Relaxed crystal structures

Fe2As2O7 (C2), relaxed in r2SCAN+U:
{"group": "C2", "cell": {"a": 6.649, "b": 8.705, "c": 4.742, "beta": 101.47}, "sites": [["Fe", "2b", 0, 0.31, 0.5], ["Fe", "2b", 0, 0.6935, 0.5], ["As", "4c", 0.2346, 0.0065, 0.9041], ["O", "2a", 0, 0.0324, 0], ["O", "4c", 0.3951, 0.0014, 0.2252], ["O", "4c", 0.2455, 0.1669, 0.7093], ["O", "4c", 0.2324, 0.8451, 0.7123]]}

Fe2As2O7 (P1), relaxed in r2SCAN+U:
{"group": "P1", "cell": {"a": 5.598, "b": 5.402, "c": 4.768, "alpha": 99.36, "beta": 97.49, "gamma": 104.06}, "sites": [["Fe", "1a", 0.69, 0.31, 0.5], ["Fe", "1a", 0.2904, 0.6783, 0.5355], ["As", "1a", 0.2022, 0.2244, 0.9327], ["As", "1a", 0.7509, 0.7684, 0.1215], ["O", "1a", 0.9516, 0.0418, 0.0522], ["O", "1a", 0.3807, 0.3969, 0.2475], ["O", "1a", 0.6018, 0.5944, 0.7948], ["O", "1a", 0.0657, 0.3967, 0.7314], ["O", "1a", 0.5835, 0.9238, 0.3202], ["O", "1a", 0.3534, 0.0447, 0.747], ["O", "1a", 0.9118, 0.6087, 0.3124]]}

Mn2FeO3 (Immm), relaxed in r2SCAN+U:
{"group": "Immm", "cell": {"a": 3.135, "b": 9.184, "c": 4.46}, "sites": [["Fe", "2a", 0, 0, 0], ["Mn", "4g", 0, 0.3339, 0], ["O", "2c", 0.5, 0.5, 0], ["O", "4h", 0, 0.3384, 0.5]]}

Mn2FeO3 (C2/c), relaxed in r2SCAN+U:
{"group": "C2/c", "cell": {"a": 5.386, "b": 9.453, "c": 5.297, "beta": 107.44}, "sites": [["Fe", "4e", 0, 0.0832, 0.25], ["Mn", "4e", 0, 0.4143, 0.25], ["Mn", "4e", 0, 0.753, 0.25], ["O", "4d", 0.25, 0.25, 0.5], ["O", "8f", 0.7546, 0.0826, 0.4878]]}
